Relaxed surfaces of Sc2NaAgO4 (P2/m)

Miller indices refer to the conventional cell with roughly a = 5.5 Å, b = 3.2 Å, c = 5.8 Å, beta = 108.6°. A slab's termination, or an adsorbate's site, needn't be the most stable one. Unless it was free, the lattice is the bulk crystal's, which may come from another functional.

A (10-1) slab (3 Ag, 3 Na, 12 O and 6 Sc atoms), relaxed in r2SCAN+rVV10 with the first 8 atoms held:
24
Lattice="3.1703 0 0 0 6.6415 0 0 0 26.578" pbc="T T F"
O 1.585 4.939 11.997
Ag 0 0.235 12.141
Sc 0 3.556 12.141
O 1.585 2.173 12.285
O 0 3.437 14.249
Sc 1.585 2.013 14.415
Na 1.585 5.334 14.415
O 0 0.589 14.581
O 1.585 1.183 7.295
Ag 1.585 3.219 7.254
Sc 0 6.614 7.624
O 1.585 5.224 7.713
O 0 6.517 9.649
Na 1.585 1.772 9.861
Sc 1.585 5.029 9.85
O 0 3.671 10.05
O 1.585 1.845 16.549
Sc 0 0.49 16.707
Ag 0 3.74 16.712
O 1.585 5.723 16.786
O 0 0.279 18.801
Sc 1.585 5.449 18.8
Na 1.585 2.225 19.033
O 0 4.141 19.085

A (111) slab (5 Ag, 5 Na, 20 O and 10 Sc atoms), relaxed in r2SCAN+rVV10:
40
Lattice="6.3443 0 0 0.0543 6.5856 0 0 0 24.4393" pbc="T T F"
O 4.735 4.371 7.394
Na 3.181 6.314 7.49
O 1.593 4.425 7.6
Ag 6.322 6.249 7.593
Sc 3.16 3.102 7.741
O 4.753 1.637 7.82
O 1.584 1.662 7.768
Sc 6.345 3.122 7.76
O 3.149 2.896 9.746
O 6.359 2.917 9.789
Sc 1.58 1.466 9.887
Sc 4.756 1.469 9.902
Ag 4.77 4.837 9.863
Na 1.618 4.812 9.963
O 0.017 0.1 10.117
O 3.151 0.09 10.079
O 1.572 1.397 12.014
O 4.771 1.401 12.054
Sc 0 0 12.22
Sc 3.172 0 12.22
Na 0.027 3.293 12.22
Ag 3.199 3.293 12.22
O 1.628 5.185 12.386
O 4.827 5.189 12.425
O 6.382 6.486 14.322
O 3.248 6.495 14.36
Na 4.781 1.773 14.476
Sc 1.643 5.116 14.537
Ag 1.629 1.749 14.577
Sc 4.819 5.119 14.553
O 0.04 3.668 14.65
O 3.25 3.69 14.693
O 1.645 4.948 16.619
Sc 0.053 3.464 16.679
Sc 3.239 3.484 16.699
O 4.815 4.924 16.671
Ag 0.076 0.337 16.846
O 4.805 2.16 16.84
Na 3.218 0.272 16.95
O 1.664 2.215 17.045

A (001) slab (6 Ag, 6 Na, 24 O and 12 Sc atoms), relaxed in r2SCAN+rVV10:
48
Lattice="5.4954 0 0 0 6.3406 0 0 0 31.3872" pbc="T T F"
Ag 3.64 0.057 7.738
Na 0.925 4.645 7.717
O 4.526 1.586 9.13
O 4.573 4.771 9.069
O 1.794 6.289 9.099
O 1.798 3.212 9.175
Sc 2.694 1.623 10.149
Sc 5.453 3.149 10.141
Sc 5.462 0.017 10.205
Sc 2.714 4.735 10.261
O 0.854 1.588 11.235
O 3.657 0.005 11.286
O 3.667 3.167 11.29
O 0.837 4.761 11.26
Ag 1.859 0.013 12.941
Na 4.591 1.591 12.932
Ag 1.84 3.166 12.935
Na 4.61 4.753 12.946
O 0.048 0.002 14.604
O 2.831 1.589 14.632
O 0.047 3.171 14.607
O 2.833 4.755 14.631
Sc 3.73 0.002 15.692
Sc 0.98 1.587 15.695
Sc 3.729 3.172 15.695
Sc 0.983 4.757 15.693
O 1.916 0.001 16.78
O 4.626 1.585 16.757
O 1.915 3.173 16.783
O 4.627 4.759 16.755
Na 2.849 1.583 18.441
Ag 0.104 3.183 18.447
Na 2.868 4.761 18.455
Ag 0.123 6.337 18.452
O 1.126 1.591 20.127
O 3.801 3.176 20.102
O 3.792 6.337 20.097
O 1.109 4.758 20.152
Sc 4.745 1.564 21.126
Sc 1.996 3.187 21.182
Sc 4.764 4.794 21.238
Sc 2.005 6.32 21.246
O 0.165 0.041 22.212
O 2.886 1.601 22.319
O 0.169 3.119 22.288
O 2.932 4.756 22.257
Ag 3.818 3.227 23.649
Na 1.038 1.474 23.67

A (10-1) slab (5 Ag, 5 Na, 20 O and 10 Sc atoms), relaxed in r2SCAN+rVV10 with the first 16 atoms held:
40
Lattice="3.1703 0 0 0 6.6415 0 0 0 35.6728" pbc="T T F"
O 0 3.437 14.249
Sc 1.585 2.013 14.415
Na 1.585 5.334 14.415
O 0 0.589 14.581
O 1.585 1.853 16.545
Sc 0 0.47 16.688
Ag 0 3.791 16.688
O 1.585 5.729 16.832
O 0 0.351 18.796
Na 1.585 2.248 18.962
Sc 1.585 5.569 18.962
O 0 4.145 19.128
O 1.585 5.409 21.092
Ag 0 0.705 21.236
Sc 0 4.026 21.236
O 1.585 2.643 21.379
Ag 1.585 3.204 7.238
O 1.585 1.168 7.272
Sc 0 6.601 7.603
O 1.585 5.209 7.691
O 0 6.503 9.627
Sc 1.585 5.015 9.829
Na 1.585 1.757 9.852
O 0 3.656 10.04
O 1.585 4.943 11.972
Ag 0 0.219 12.126
Sc 0 3.552 12.134
O 1.585 2.163 12.282
O 0 3.904 23.349
Sc 1.585 2.475 23.503
Na 1.585 5.801 23.514
O 0 1.061 23.676
O 1.585 2.315 25.642
Sc 0 0.962 25.804
Ag 0 4.208 25.811
O 1.585 6.194 25.881
O 0 0.75 27.897
Sc 1.585 5.92 27.896
Na 1.585 2.696 28.129
O 0 4.612 28.182
